Relaxed structures from a DFT study of the Σ9 (111)/(-1-15)[1-10] asymmetric tilt grain boundary in bcc Ta

They can include metastable forms and reference structures, such as a clean host or a free molecule. Learned potentials proposed many of the starting structures, and made any amorphous part.

One form of the boundary (Ta170), relaxed in r2SCAN:
170
Lattice="9.3474 0 0.0016 -2.3369 12.1427 0.0012 -2.5179 1.7722 27.4559" pbc="T T T"
Ta 3.52 11.448 0.423
Ta 8.209 3.356 0.472
Ta 1.151 7.433 0.457
Ta 5.842 7.411 0.487
Ta 3.486 3.382 0.611
Ta -1.2 11.497 0.604
Ta 5.867 2.014 1.359
Ta -1.167 6.067 1.42
Ta 3.501 6.095 1.408
Ta 1.151 10.12 1.42
Ta 5.818 10.097 1.389
Ta 1.14 2.05 1.477
Ta 8.221 0.656 2.338
Ta 5.83 4.716 2.343
Ta 3.494 8.761 2.316
Ta 3.43 0.702 2.387
Ta 1.196 4.705 2.369
Ta -1.197 8.815 2.383
Ta 3.474 11.472 3.215
Ta 1.088 7.402 3.332
Ta 8.199 3.407 3.37
Ta 5.905 7.385 3.365
Ta 3.516 3.446 3.794
Ta 5.876 1.965 4.034
Ta -1.209 11.394 3.965
Ta 3.514 6.244 4.147
Ta -1.141 6.066 4.248
Ta 1.246 10.034 4.203
Ta 5.694 10.036 4.192
Ta 1.082 2.098 4.355
Ta 8.073 0.672 5.15
Ta 5.989 4.774 5.134
Ta 3.451 0.688 5.163
Ta 1.169 4.866 5.184
Ta -1.208 8.62 5.248
Ta 3.483 8.756 5.301
Ta 3.434 11.609 6.052
Ta 5.476 2.358 6.573
Ta -0.811 3.15 6.621
Ta 3.613 5.401 6.604
Ta 1.248 7.601 6.625
Ta 5.7 7.565 6.607
Ta 1.001 0.617 6.798
Ta 2.561 2.862 6.831
Ta 0.326 10.413 6.756
Ta 6.507 10.401 6.762
Ta -1.157 5.946 7.034
Ta 3.411 9.857 7.892
Ta 5.849 4.882 7.999
Ta 1.169 4.942 8.062
Ta -1.243 8.39 8.217
Ta 1.367 12.527 8.193
Ta 5.385 12.591 8.175
Ta 3.432 7.232 8.675
Ta 0.952 2.218 9.072
Ta 5.777 2.281 9.191
Ta 1.086 9.533 9.32
Ta 5.758 9.536 9.323
Ta -1.273 11.415 9.377
Ta -1.223 4.367 9.533
Ta 3.45 4.472 9.537
Ta 3.409 11.643 10.05
Ta 0.916 6.798 10.103
Ta 5.951 6.789 10.069
Ta 3.362 1.794 10.604
Ta 8.103 1.75 10.671
Ta 3.411 8.959 10.886
Ta -1.248 9.002 10.961
Ta 1.077 4.1 11.177
Ta 5.761 4.139 11.199
Ta 5.794 11.242 11.524
Ta 1.03 11.265 11.517
Ta -1.252 6.275 11.843
Ta 3.419 6.293 11.752
Ta 1.089 1.311 12.091
Ta 5.731 1.339 12.179
Ta 5.739 8.525 12.414
Ta 1.096 8.526 12.456
Ta 3.404 3.612 12.737
Ta -1.249 3.606 12.773
Ta -1.251 10.773 13.135
Ta 3.412 10.757 13.122
Ta 5.757 5.843 13.403
Ta 1.078 5.859 13.435
Ta -1.257 0.888 13.728
Ta 3.417 0.888 13.728
Ta 3.419 8.059 14.021
Ta -1.26 8.075 14.053
Ta 5.749 3.146 14.321
Ta 1.086 3.161 14.334
Ta 1.093 10.307 14.719
Ta 5.746 10.313 14.683
Ta -1.241 5.394 15.042
Ta 3.401 5.392 15
Ta -1.233 12.579 15.277
Ta 3.408 12.608 15.365
Ta 5.75 7.643 15.613
Ta 1.078 7.625 15.704
Ta -1.297 2.677 15.932
Ta 3.467 2.653 15.939
Ta -1.264 9.78 16.258
Ta 3.421 9.818 16.28
Ta 5.746 4.917 16.496
Ta 1.087 4.959 16.57
Ta -3.605 12.169 16.785
Ta 1.135 12.125 16.852
Ta 1.089 2.276 17.406
Ta -1.454 7.13 17.387
Ta 3.581 7.121 17.353
Ta 1.048 9.446 17.92
Ta 5.72 9.551 17.923
Ta 5.771 2.504 18.079
Ta -1.26 4.382 18.133
Ta 3.412 4.385 18.136
Ta -1.279 11.638 18.265
Ta 3.546 11.7 18.384
Ta 1.066 6.687 18.782
Ta 5.74 5.529 19.239
Ta -0.887 1.328 19.281
Ta 3.13 1.391 19.263
Ta 3.329 8.976 19.394
Ta -1.352 9.037 19.457
Ta 1.087 4.062 19.564
Ta 5.654 7.972 20.422
Ta 1.936 11.057 20.625
Ta -2.009 3.517 20.694
Ta 4.171 3.506 20.7
Ta 3.496 13.302 20.658
Ta 3.249 6.318 20.831
Ta -1.202 6.354 20.849
Ta 5.308 10.769 20.835
Ta 0.885 8.517 20.852
Ta -0.978 11.56 20.883
Ta 1.063 2.31 21.404
Ta 1.015 5.163 22.155
Ta 5.705 5.298 22.209
Ta -1.492 9.145 22.322
Ta 3.328 9.053 22.272
Ta -3.576 13.247 22.306
Ta 1.047 13.23 22.293
Ta 3.416 11.821 23.101
Ta 5.639 7.853 23.208
Ta -1.196 3.882 23.264
Ta 3.252 3.885 23.253
Ta 0.983 7.674 23.309
Ta -1.378 11.954 23.422
Ta 5.706 2.524 23.491
Ta 0.982 10.472 23.662
Ta -1.407 6.534 24.091
Ta 3.409 6.517 24.125
Ta -3.701 10.512 24.086
Ta 1.023 2.447 24.241
Ta 5.694 5.103 25.073
Ta 1.003 5.158 25.14
Ta -1.332 9.203 25.113
Ta 3.302 9.213 25.087
Ta 1.067 13.217 25.069
Ta -3.724 13.262 25.118
Ta 3.346 3.798 26.036
Ta 0.996 7.824 26.048
Ta 5.664 7.851 26.036
Ta 3.357 11.868 25.979
Ta -1.321 3.821 26.068
Ta -1.369 11.905 26.097
Ta 1.011 10.536 26.845
Ta 5.697 2.421 26.852
Ta 0.978 2.471 27.033
Ta -1.344 6.507 26.969
Ta 3.346 6.486 26.999
Ta -3.712 10.563 26.984

One form of the boundary (Ta178), relaxed in r2SCAN:
178
Lattice="9.3474 0 -0.0007 -2.3369 12.1427 0.0048 4.4921 -3.1749 28.724" pbc="T T T"
Ta 0 0 0
Ta 4.674 0 0
Ta 2.346 4.065 0.018
Ta -0.011 8.109 0.12
Ta -0.001 2.706 0.945
Ta 4.701 2.698 0.894
Ta 6.994 6.716 0.922
Ta 4.661 10.792 0.9
Ta 2.326 6.74 0.997
Ta -0.019 10.827 0.977
Ta 2.38 1.336 1.898
Ta 6.996 1.346 1.854
Ta -0.028 5.437 1.926
Ta 4.675 5.374 1.854
Ta 7.04 9.437 1.891
Ta 2.256 9.477 1.934
Ta 4.636 8.1 2.755
Ta 9.366 0.041 2.876
Ta 2.269 4.031 2.859
Ta 7.087 4.005 2.85
Ta 4.694 0.067 3.264
Ta -0.035 8.013 3.487
Ta 4.7 2.864 3.649
Ta 4.708 10.734 3.574
Ta 6.865 6.653 3.723
Ta 0.029 2.694 3.766
Ta 2.422 6.657 3.765
Ta -0.082 10.866 3.868
Ta 7.169 1.398 4.655
Ta 2.352 1.491 4.696
Ta 6.907 9.441 4.679
Ta 2.284 9.454 4.699
Ta -0.039 5.239 4.781
Ta 4.655 5.369 4.838
Ta 4.609 8.222 5.583
Ta 9.72 -0.227 6.132
Ta 4.794 2.025 6.115
Ta 6.868 4.181 6.126
Ta 4.313 11.124 6.104
Ta 2.419 4.219 6.155
Ta 3.734 -0.512 6.341
Ta 1.489 7.03 6.296
Ta 7.675 7.017 6.291
Ta -0.165 9.38 6.316
Ta 9.366 2.565 6.543
Ta 4.574 6.48 7.431
Ta 7.023 1.514 7.523
Ta 2.346 1.564 7.575
Ta 2.535 9.155 7.72
Ta 6.553 9.213 7.693
Ta 9.264 4.994 7.757
Ta 4.608 3.851 8.202
Ta -0.212 10.984 8.585
Ta 4.62 11.055 8.721
Ta 2.245 6.157 8.856
Ta 6.926 6.167 8.854
Ta -0.11 8.043 8.902
Ta 9.296 0.982 9.044
Ta 4.63 1.083 9.054
Ta 2.096 3.417 9.62
Ta 7.105 3.413 9.611
Ta 4.581 8.276 9.584
Ta 2.192 10.562 10.123
Ta 6.941 10.515 10.184
Ta 4.584 5.591 10.415
Ta 9.258 5.631 10.491
Ta 2.249 0.718 10.673
Ta 6.932 0.757 10.74
Ta 2.191 7.9 11.037
Ta 6.967 7.876 11.061
Ta 4.593 2.917 11.272
Ta 9.264 2.899 11.348
Ta -0.089 10.079 11.615
Ta 4.571 10.124 11.706
Ta 2.263 5.153 11.945
Ta 6.908 5.158 11.963
Ta 4.57 0.229 12.272
Ta 9.275 0.217 12.312
Ta 4.581 7.41 12.644
Ta 9.253 7.418 12.659
Ta 2.243 2.482 12.892
Ta 6.932 2.488 12.931
Ta 2.227 9.649 13.252
Ta 6.927 9.642 13.286
Ta 4.579 4.71 13.541
Ta 9.259 4.73 13.569
Ta 2.244 -0.226 13.874
Ta 6.926 -0.221 13.874
Ta 2.234 6.953 14.21
Ta 6.923 6.949 14.257
Ta 4.577 2.03 14.469
Ta 9.267 2.026 14.516
Ta 4.574 9.199 14.851
Ta 9.257 9.204 14.852
Ta 2.241 4.249 15.157
Ta 6.921 4.269 15.185
Ta 4.574 -0.663 15.439
Ta 9.273 -0.67 15.473
Ta 4.569 6.491 15.795
Ta 9.258 6.497 15.833
Ta 2.247 1.561 16.066
Ta 6.92 1.568 16.081
Ta 2.225 8.762 16.413
Ta 6.931 8.749 16.454
Ta 4.592 3.821 16.763
Ta 9.238 3.825 16.78
Ta 6.93 -1.145 17.02
Ta 11.59 -1.1 17.11
Ta 2.237 6.079 17.378
Ta 6.908 6.061 17.453
Ta 4.534 1.103 17.665
Ta 9.31 1.079 17.688
Ta 4.568 8.222 17.985
Ta 9.252 8.261 18.052
Ta 2.242 3.348 18.234
Ta 6.916 3.387 18.311
Ta 4.56 -1.536 18.541
Ta 9.309 -1.584 18.602
Ta 6.919 0.702 19.142
Ta 4.396 5.566 19.114
Ta 9.405 5.562 19.106
Ta 6.871 7.896 19.671
Ta 2.204 7.997 19.681
Ta 11.61 0.936 19.823
Ta 4.574 2.812 19.871
Ta 9.255 2.822 19.869
Ta 6.88 -2.076 20.005
Ta 11.713 -2.005 20.141
Ta 6.892 5.128 20.523
Ta 4.947 -0.234 21.033
Ta 8.966 -0.176 21.006
Ta 2.236 3.984 20.969
Ta 9.155 7.414 21.151
Ta 4.477 7.465 21.203
Ta 6.926 2.498 21.295
Ta 2.134 6.414 22.183
Ta 11.665 -0.402 22.409
Ta 10.011 1.949 22.429
Ta 3.826 1.962 22.434
Ta 7.767 9.491 22.384
Ta 7.188 -2.145 22.622
Ta 4.632 4.797 22.599
Ta 9.081 4.76 22.571
Ta 6.707 6.954 22.611
Ta 1.781 9.206 22.594
Ta 6.892 0.756 23.142
Ta 6.845 3.61 23.888
Ta 11.54 3.739 23.944
Ta 4.594 -0.462 24.047
Ta 9.217 -0.475 24.026
Ta 9.149 7.487 24.029
Ta 4.331 7.581 24.07
Ta 11.582 -1.887 24.858
Ta 4.635 2.326 25.003
Ta 9.079 2.321 24.96
Ta 11.471 6.285 24.959
Ta 6.801 6.115 25.077
Ta 6.793 -1.755 25.152
Ta 11.536 0.965 25.239
Ta 6.807 8.912 25.461
Ta 2.135 8.938 25.85
Ta 9.232 4.948 25.866
Ta 4.414 4.973 25.875
Ta 6.864 0.879 25.971
Ta 4.46 -0.458 26.834
Ta 9.245 -0.498 26.792
Ta 11.528 3.542 26.8
Ta 9.12 7.642 26.828
Ta 6.826 3.605 26.871
Ta 4.504 7.633 26.872
Ta 11.52 -1.848 27.748
Ta 9.175 2.239 27.729
Ta 6.84 -1.814 27.826
Ta 4.507 2.263 27.804
Ta 6.799 6.281 27.832
Ta 11.502 6.273 27.78
Ta 11.512 0.87 28.605
Ta 9.154 4.914 28.708

One form of the boundary (Ta168), relaxed in r2SCAN:
168
Lattice="9.3474 0 0.0028 2.3369 12.1427 -0.0041 2.3096 -2.6349 27.1397" pbc="T T T"
Ta 1.168 6.071 0
Ta 5.842 6.071 0
Ta 8.178 10.117 0.02
Ta 3.496 10.116 0.107
Ta 1.168 0.701 0.94
Ta 5.847 0.682 0.892
Ta 8.182 4.713 0.896
Ta 3.511 4.731 0.977
Ta 5.867 8.772 0.969
Ta 10.488 8.768 0.971
Ta 1.162 3.344 1.873
Ta 5.854 3.364 1.881
Ta 8.173 7.433 1.875
Ta 3.514 7.485 1.906
Ta 5.824 11.467 1.918
Ta 10.534 11.475 1.904
Ta 8.178 2.004 2.848
Ta 10.566 6.056 2.838
Ta 3.504 2.032 2.879
Ta 5.795 6.041 2.88
Ta 8.177 10.167 2.932
Ta 3.502 10.103 3.467
Ta 5.839 0.762 3.648
Ta 8.203 4.734 3.579
Ta 1.162 0.761 3.717
Ta 10.398 8.683 3.749
Ta 3.496 4.692 3.768
Ta 5.958 8.681 3.779
Ta 3.499 7.324 4.722
Ta 8.18 7.311 4.741
Ta 5.967 11.446 4.694
Ta 10.361 11.431 4.693
Ta 5.791 3.343 4.815
Ta 1.183 3.393 4.784
Ta 8.384 1.828 6.112
Ta 3.379 1.955 6.057
Ta 8.139 4.568 6.12
Ta 10.437 6.509 6.104
Ta 1.15 -0.334 6.177
Ta 5.821 0.296 6.25
Ta 5.914 6.564 6.167
Ta 4.883 9.299 6.231
Ta 11.41 9.27 6.224
Ta 3.519 4.786 6.436
Ta 8.127 9.459 6.52
Ta 5.87 3.976 7.484
Ta 10.47 4.027 7.484
Ta 3.601 -0.692 7.676
Ta 8.056 -0.721 7.682
Ta 3.482 7.197 7.796
Ta 8.181 6.491 8.018
Ta 1.179 1.364 8.354
Ta 5.819 1.439 8.582
Ta 5.968 8.614 8.641
Ta 10.355 8.613 8.645
Ta 3.49 10.453 8.787
Ta 3.487 3.571 8.989
Ta 8.191 3.615 8.975
Ta 8.165 10.82 9.24
Ta 5.764 5.919 9.53
Ta 10.57 5.914 9.554
Ta 8.211 0.921 9.949
Ta 3.459 0.914 9.972
Ta 8.165 8.145 10.263
Ta 3.496 8.141 10.362
Ta 10.498 3.194 10.549
Ta 5.842 3.257 10.603
Ta 5.811 10.401 10.845
Ta 10.522 10.399 10.851
Ta 8.174 5.443 11.166
Ta 3.491 5.455 11.205
Ta 10.5 0.422 11.43
Ta 5.835 0.473 11.517
Ta 5.865 7.672 11.8
Ta 10.473 7.67 11.8
Ta 3.477 2.727 12.12
Ta 8.186 2.724 12.127
Ta 3.495 9.914 12.483
Ta 8.167 9.932 12.464
Ta 5.829 5.004 12.789
Ta 10.512 4.99 12.77
Ta 3.495 0.021 13.106
Ta 8.17 0.017 13.102
Ta 3.493 7.231 13.415
Ta 8.173 7.209 13.423
Ta 5.829 2.288 13.714
Ta 10.509 2.266 13.723
Ta 5.832 9.48 14.036
Ta 10.507 9.476 14.032
Ta 8.174 4.493 14.349
Ta 3.49 4.507 14.368
Ta 5.835 -0.435 14.674
Ta 10.507 -0.417 14.655
Ta 5.817 6.773 15.01
Ta 10.525 6.77 15.018
Ta 3.529 1.827 15.338
Ta 8.137 1.825 15.338
Ta 8.167 9.025 15.621
Ta 3.502 9.075 15.708
Ta 10.511 4.042 15.933
Ta 5.829 4.054 15.972
Ta 3.48 -0.902 16.287
Ta 8.191 -0.904 16.293
Ta 8.16 6.24 16.534
Ta 3.504 6.303 16.589
Ta 10.506 1.356 16.776
Ta 5.837 1.353 16.875
Ta 5.791 8.576 17.189
Ta 10.543 8.583 17.166
Ta 3.432 3.583 17.584
Ta 8.239 3.578 17.608
Ta 5.837 -1.323 17.898
Ta 10.515 5.926 18.149
Ta 5.812 5.882 18.163
Ta 10.512 -0.956 18.351
Ta 3.647 0.884 18.493
Ta 8.034 0.883 18.497
Ta 8.184 8.058 18.556
Ta 12.823 8.133 18.784
Ta 5.821 3.006 19.12
Ta 10.521 2.3 19.342
Ta 5.946 10.218 19.456
Ta 10.402 10.19 19.462
Ta 3.532 5.47 19.654
Ta 8.132 5.521 19.654
Ta 5.875 0.038 20.618
Ta 10.483 4.711 20.701
Ta 2.592 0.227 20.914
Ta 9.119 0.198 20.907
Ta 8.181 9.201 20.888
Ta 8.088 2.933 20.971
Ta 3.565 2.988 21.034
Ta 5.863 4.929 21.018
Ta 5.618 7.669 21.026
Ta 12.852 9.831 20.961
Ta 10.623 7.542 21.081
Ta 8.211 6.154 22.323
Ta 3.641 -1.933 22.445
Ta 8.035 -1.948 22.443
Ta 5.822 2.187 22.397
Ta 10.503 2.173 22.416
Ta 12.819 6.104 22.354
Ta 3.604 0.814 23.389
Ta 8.044 0.816 23.359
Ta 10.506 4.805 23.37
Ta 12.84 8.736 23.421
Ta 8.164 8.735 23.49
Ta 5.799 4.763 23.559
Ta 10.5 -0.606 23.671
Ta 5.825 -0.67 24.206
Ta 3.437 3.441 24.299
Ta 8.207 3.456 24.258
Ta 5.824 7.493 24.29
Ta 10.498 7.465 24.259
Ta 3.468 -1.978 25.233
Ta 8.178 -1.97 25.22
Ta 10.488 2.012 25.232
Ta 5.829 2.064 25.263
Ta 8.148 6.133 25.257
Ta 12.841 6.153 25.264
Ta 3.514 0.729 26.167
Ta 8.135 0.725 26.169
Ta 5.82 4.784 26.242
Ta 10.492 4.766 26.161
Ta 8.155 8.815 26.246
Ta 12.834 8.796 26.197
Ta 10.506 -0.619 27.031
Ta 5.824 -0.62 27.118

One form of the boundary (Ta85), relaxed in r2SCAN:
85
Lattice="4.6737 0 -0.0002 2.3369 12.1427 0.0054 1.3094 -6.0603 27.31" pbc="T T T"
Ta 0 0 0
Ta 2.372 4.052 0.014
Ta 4.709 2.701 0.937
Ta 2.312 6.738 0.937
Ta 4.653 10.799 0.941
Ta 2.375 1.346 1.925
Ta 4.687 5.398 1.896
Ta 2.28 9.441 1.882
Ta 4.691 -0.022 2.878
Ta 4.579 8.082 2.851
Ta 2.387 4.069 2.955
Ta 4.746 2.648 3.644
Ta 4.617 10.82 3.734
Ta 2.284 6.76 3.832
Ta 4.899 5.355 4.745
Ta 6.883 9.515 4.739
Ta 2.554 1.368 4.844
Ta 4 7.889 5.702
Ta 4.907 0.045 5.971
Ta 5.144 2.828 6.197
Ta 2.774 4.777 6.227
Ta 4.988 10.539 6.397
Ta 6.049 7.325 6.96
Ta 2.856 2.259 7.521
Ta 2.842 9.708 7.812
Ta 5.295 4.708 8.061
Ta 2.907 -0.281 8.61
Ta 3.244 6.85 8.653
Ta 5.236 1.874 9.033
Ta 5.314 9.143 9.317
Ta 2.976 4.179 9.635
Ta 5.266 -0.782 10.128
Ta 5.432 6.443 10.25
Ta 2.946 1.517 10.675
Ta 3.016 8.676 10.945
Ta 5.328 3.748 11.231
Ta 2.969 -1.219 11.632
Ta 3.031 5.969 11.837
Ta 5.295 1.046 12.25
Ta 5.345 8.216 12.522
Ta 2.99 3.291 12.86
Ta 5.316 -1.672 13.235
Ta 5.36 5.51 13.46
Ta 2.959 0.585 13.853
Ta 3.003 7.767 14.078
Ta 5.329 2.804 14.452
Ta 2.974 -2.121 14.791
Ta 3.024 5.048 15.062
Ta 5.288 0.126 15.476
Ta 5.35 7.314 15.68
Ta 2.99 2.347 16.082
Ta 5.303 -2.581 16.368
Ta 5.372 4.577 16.638
Ta 2.886 -0.348 17.063
Ta 3.053 6.877 17.185
Ta 5.343 1.916 17.678
Ta 3.005 -3.048 17.996
Ta 3.082 4.221 18.279
Ta 5.075 -0.755 18.66
Ta 5.412 6.376 18.703
Ta 3.024 1.387 19.252
Ta 5.477 -3.613 19.501
Ta 5.462 3.836 19.792
Ta 2.27 -1.23 20.353
Ta 3.331 -4.444 20.915
Ta 5.545 1.318 21.085
Ta 3.175 3.267 21.116
Ta 3.412 6.049 21.342
Ta 4.319 -1.794 21.611
Ta 5.765 4.727 22.469
Ta 1.436 -3.42 22.573
Ta 3.419 0.74 22.568
Ta 6.035 -0.665 23.481
Ta 3.702 -4.726 23.579
Ta 3.573 3.447 23.669
Ta 5.932 2.025 24.358
Ta 3.628 6.116 24.435
Ta 3.739 -1.987 24.462
Ta 6.038 -3.346 25.431
Ta 3.632 0.697 25.417
Ta 5.944 4.749 25.388
Ta 3.666 -4.704 26.371
Ta 6.007 -0.643 26.375
Ta 3.61 3.394 26.376
Ta 5.947 2.043 27.299

The cleaved cell (Ta15, net moment 2.7 μB), relaxed in r2SCAN:
15
Lattice="4.6737 0 0 -2.3369 4.0476 0 0 0 27.3103" pbc="T T F"
Ta -0.002 2.702 7.269
Ta 2.335 1.352 8.018
Ta -0.002 0.003 8.794
Ta -0.002 2.702 9.894
Ta 2.335 1.352 10.803
Ta -0.002 0.003 11.721
Ta -0.002 2.702 12.729
Ta 2.335 1.352 13.655
Ta -0.002 0.003 14.581
Ta -0.002 2.702 15.589
Ta 2.335 1.352 16.507
Ta -0.002 0.003 17.417
Ta -0.002 2.702 18.516
Ta 2.335 1.352 19.292
Ta -0.002 0.003 20.041
